Relaxed structures: Im-3m Fe(100) on I4/mmm Ca4Bi2O(001)

5 cells of Fe(100) on 2 of Ca4Bi2O(001), with [012] along [1-10]; the film is strained by +4.6% and +4.6% in the plane and −5.1% along its normal. The learned potential PET-MAD placed the film on the substrate, for up to three pairs of terminations. DFT then relaxed up to 6 Å on each side of the interface, with the rest of the substrate held and the rest of the film rigid, and the same atoms of each slab alone.

The interface (Bi12Ca24Fe45O6), relaxed in r2SCAN+rVV10:
87
Lattice="4.7218 4.7218 0 -4.7218 4.7218 0 0 0 48" pbc="T T F"
Ca -0.003 4.722 6.603
Ca 4.719 4.722 6.603
Bi 2.355 2.361 6.746
Bi 2.355 7.083 6.746
Ca 0 2.36 9.129
Ca -2.363 4.721 9.128
O -0.001 4.72 9.064
Ca 2.358 4.721 9.128
O 4.721 4.72 9.064
Ca -0.001 7.082 9.129
Bi -2.361 2.361 11.447
Bi 2.361 2.361 11.447
Ca 0 0 11.819
Ca 0 4.722 11.819
Ca -2.361 2.361 14.676
Ca 2.361 2.361 14.676
Bi 0 0 15.048
Bi 0 4.722 15.048
O -2.361 2.361 17.364
Ca 0 2.361 17.364
O 2.361 2.361 17.364
Ca -2.361 4.722 17.364
Ca 2.361 4.722 17.364
Ca 0 7.083 17.364
Bi 0 0 19.68
Bi 0 4.722 19.68
Ca -2.361 2.361 20.052
Ca 2.361 2.361 20.052
Ca 0 0 22.91
Ca 0 4.722 22.91
Bi -2.361 2.361 23.281
Bi 2.361 2.361 23.281
O 0 4.722 25.546
O 0 0 25.569
Ca 0.021 2.365 25.58
Ca -2.357 4.701 25.579
Ca 2.357 4.743 25.579
Ca -0.022 7.079 25.578
Bi -2.361 2.361 27.916
Bi 2.36 2.361 27.916
Ca 0 9.442 28.18
Ca -0.001 4.723 28.309
Fe 1.024 2.683 30.575
Fe -2.042 3.69 30.577
Fe 2.03 5.761 30.575
Fe -1.046 6.756 30.576
Fe 4.71 4.724 30.912
Fe -0.007 4.723 31.709
Fe -0.938 1.937 31.921
Fe 2.776 3.794 31.918
Fe -2.795 5.652 31.921
Fe 0.921 7.509 31.918
Fe 0.931 2.855 33.258
Fe -1.877 3.784 33.258
Fe 4.713 4.722 33.328
Fe 1.859 5.662 33.256
Fe -0.947 6.591 33.256
Fe -0.957 1.896 34.632
Fe 2.818 3.774 34.631
Fe -0.009 4.723 34.599
Fe -2.836 5.671 34.632
Fe 0.94 7.549 34.632
Fe 0.935 2.834 35.981
Fe -1.898 3.778 35.981
Fe 4.713 4.723 35.981
Fe 1.88 5.667 35.981
Fe -0.953 6.611 35.981
Fe -0.953 1.889 37.336
Fe 2.824 3.778 37.336
Fe -0.009 4.723 37.336
Fe -2.842 5.667 37.336
Fe 0.935 7.556 37.336
Fe 0.935 2.834 38.691
Fe -1.898 3.778 38.691
Fe 4.713 4.723 38.691
Fe 1.88 5.667 38.691
Fe -0.953 6.611 38.691
Fe -0.953 1.889 40.047
Fe 2.824 3.778 40.047
Fe -0.009 4.723 40.047
Fe -2.842 5.667 40.047
Fe 0.935 7.556 40.047
Fe 0.935 2.834 41.402
Fe -1.898 3.778 41.402
Fe 4.713 4.723 41.402
Fe 1.88 5.667 41.402
Fe -0.953 6.611 41.402

The strained slab of Im-3m Fe(100) alone (Fe45), relaxed in r2SCAN+rVV10:
45
Lattice="4.7218 4.7218 0 -4.7218 4.7218 0 0 0 24" pbc="T T F"
Fe 0.942 2.825 6.656
Fe -1.891 3.769 6.656
Fe 1.887 5.658 6.656
Fe -0.946 6.602 6.656
Fe -0.002 9.435 6.656
Fe -0.946 1.881 7.906
Fe 2.831 3.769 7.906
Fe -0.002 4.714 7.906
Fe -2.835 5.658 7.906
Fe 0.943 7.547 7.906
Fe 0.942 2.825 9.289
Fe -1.891 3.769 9.289
Fe 1.887 5.658 9.289
Fe -0.946 6.602 9.289
Fe -0.002 9.435 9.289
Fe -0.946 1.881 10.649
Fe 2.831 3.769 10.649
Fe -0.002 4.714 10.649
Fe -2.835 5.658 10.649
Fe 0.942 7.547 10.649
Fe 0.942 2.825 12
Fe -1.891 3.769 12
Fe 1.887 5.658 12
Fe -0.946 6.603 12
Fe -0.002 9.436 12
Fe -0.946 1.881 13.355
Fe 2.831 3.769 13.355
Fe -0.002 4.714 13.355
Fe -2.835 5.658 13.355
Fe 0.942 7.547 13.355
Fe 0.942 2.825 14.71
Fe -1.891 3.769 14.71
Fe 1.887 5.658 14.71
Fe -0.946 6.603 14.71
Fe -0.002 9.436 14.71
Fe -0.946 1.881 16.066
Fe 2.831 3.769 16.066
Fe -0.002 4.714 16.066
Fe -2.835 5.658 16.066
Fe 0.942 7.547 16.066
Fe 0.942 2.825 17.421
Fe -1.891 3.769 17.421
Fe 1.887 5.658 17.421
Fe -0.946 6.603 17.421
Fe -0.002 9.436 17.421
